Relaxed structures: Fm-3m CaS(100) on P-3m1 La2O2S(01-11)

4 cells of CaS(100) on 2 of La2O2S(01-11), with [011] along [2-1-10]; the film is strained by +0.6% and −3.4% in the plane and +0.7% along its normal. The learned potential PET-MAD placed the film on the substrate, for up to three pairs of terminations. DFT then relaxed up to 6 Å on each side of the interface, with the rest of the substrate held and the rest of the film rigid, and the same atoms of each slab alone.

The interface (28 Ca, 24 La, 24 O and 40 S atoms), relaxed in r2SCAN+rVV10:
116
Lattice="4.0424 0 0 0 15.5305 0 0 0 50.4" pbc="T T F"
O 4.039 3.503 6.991
O 2.018 11.268 6.991
La 2.016 2.421 7.524
La 4.037 10.186 7.524
S 4.04 0.064 7.575
S 2.019 7.83 7.575
La 4.04 5.593 7.941
La 2.019 13.358 7.941
O 2.02 4.558 8.692
O 4.042 12.323 8.692
O 2.019 1.907 9.863
O 4.041 9.672 9.863
La 4.04 0.809 10.594
La 2.018 8.575 10.594
S 4.04 6.313 10.802
S 2.019 14.078 10.802
La 2.02 4.046 10.991
La 4.041 11.811 10.991
O 0 2.962 11.701
O 2.021 10.727 11.701
O 0 0.321 12.982
O 2.021 8.086 12.982
La 0 6.994 13.738
La 2.021 14.759 13.738
S 2.021 4.735 13.904
S 0 12.5 13.904
La 0 2.476 14.071
La 2.021 10.241 14.071
O 2.021 1.384 14.826
O 0 9.149 14.826
O 0 6.508 16.107
O 2.021 14.273 16.107
La 2.021 5.415 16.863
La 0 13.181 16.863
S 0 3.157 17.029
S 2.021 10.922 17.029
La 2.021 0.898 17.195
La 0 8.663 17.195
O 2.021 7.571 17.951
O 0 15.336 17.951
O 2.074 4.947 19.222
O 3.992 12.712 19.222
La 0.05 3.85 19.967
La 1.974 11.615 19.967
S 2.028 1.596 20.162
S 4.038 9.361 20.162
La 2.088 7.103 20.328
La 3.978 14.868 20.328
O 0.085 6.015 21.053
O 1.939 13.781 21.053
O 0.151 3.346 22.294
O 1.874 11.111 22.294
La 2.069 2.315 23.107
La 3.998 10.081 23.107
S 3.84 0.017 23.347
S 2.229 7.782 23.347
La 0.278 5.513 23.404
La 1.748 13.279 23.404
O 2.343 4.423 24.065
O 3.726 12.189 24.065
S 1.029 2.174 26.145
S 1.001 9.94 26.145
Ca 3.22 0.213 26.255
Ca 2.819 4.169 26.329
Ca 2.852 7.978 26.255
Ca 3.253 11.934 26.329
S 0.777 6.081 26.378
S 1.253 13.847 26.379
S 3.078 0.265 29.118
Ca 1.018 2.191 29.107
S 2.996 8.03 29.118
Ca 1.013 9.956 29.107
S 3 4.126 29.151
Ca 0.959 6.083 29.162
S 3.074 11.892 29.151
Ca 1.073 13.848 29.162
Ca 3.037 0.255 31.981
S 1.016 2.196 31.981
Ca 3.037 4.137 31.981
S 1.016 6.078 31.981
Ca 3.037 8.02 31.981
S 1.016 9.961 31.981
Ca 3.037 11.902 31.981
S 1.016 13.844 31.981
S 3.037 0.255 34.844
Ca 1.016 2.196 34.844
S 3.037 4.137 34.844
Ca 1.016 6.078 34.844
S 3.037 8.02 34.844
Ca 1.016 9.961 34.844
S 3.037 11.902 34.844
Ca 1.016 13.844 34.844
Ca 3.037 0.255 37.706
S 1.016 2.196 37.706
Ca 3.037 4.137 37.706
S 1.016 6.078 37.706
Ca 3.037 8.02 37.706
S 1.016 9.961 37.706
Ca 3.037 11.902 37.706
S 1.016 13.844 37.706
S 3.036 0.254 40.539
S 3.036 4.137 40.539
S 3.036 8.02 40.539
S 3.036 11.902 40.539
Ca 1.016 2.195 40.575
Ca 1.016 6.078 40.575
Ca 1.016 9.961 40.575
Ca 1.016 13.843 40.575
Ca 3.039 0.253 43.347
Ca 3.039 4.135 43.347
Ca 3.039 8.018 43.347
Ca 3.039 11.9 43.347
S 1.018 2.195 43.429
S 1.018 6.077 43.429
S 1.018 9.96 43.429
S 1.018 13.842 43.429

The strained slab of Fm-3m CaS(100) alone (28 Ca and 28 S atoms), relaxed in r2SCAN+rVV10:
56
Lattice="4.0424 0 0 0 15.5305 0 0 0 30.24" pbc="T T F"
S 1.018 2.202 6.533
S 1.018 6.085 6.533
S 1.018 9.967 6.533
S 1.018 13.85 6.533
Ca 3.04 0.261 6.627
Ca 3.039 4.143 6.627
Ca 3.039 8.026 6.627
Ca 3.039 11.909 6.627
S 3.039 0.261 9.418
Ca 1.018 2.203 9.397
S 3.039 4.144 9.419
Ca 1.018 6.085 9.397
S 3.039 8.027 9.419
Ca 1.018 9.968 9.397
S 3.039 11.909 9.418
Ca 1.017 13.85 9.396
Ca 3.039 0.262 12.259
S 1.018 2.203 12.259
Ca 3.039 4.145 12.259
S 1.018 6.086 12.259
Ca 3.039 8.027 12.259
S 1.018 9.969 12.259
Ca 3.039 11.91 12.259
S 1.018 13.851 12.259
S 3.039 0.262 15.121
Ca 1.018 2.203 15.121
S 3.039 4.145 15.121
Ca 1.018 6.086 15.121
S 3.039 8.027 15.121
Ca 1.018 9.969 15.121
S 3.039 11.91 15.121
Ca 1.018 13.851 15.121
Ca 3.039 0.262 17.983
S 1.018 2.203 17.983
Ca 3.039 4.145 17.983
S 1.018 6.086 17.983
Ca 3.039 8.027 17.983
S 1.018 9.969 17.983
Ca 3.039 11.91 17.983
S 1.018 13.851 17.983
S 3.038 0.262 20.817
S 3.038 4.145 20.817
S 3.038 8.027 20.817
S 3.038 11.91 20.817
Ca 1.018 2.203 20.852
Ca 1.018 6.085 20.852
Ca 1.018 9.968 20.852
Ca 1.018 13.851 20.852
Ca 3.041 0.26 23.624
Ca 3.041 4.143 23.624
Ca 3.041 8.025 23.624
Ca 3.041 11.908 23.624
S 1.02 2.202 23.706
S 1.02 6.085 23.706
S 1.02 9.967 23.706
S 1.02 13.85 23.706
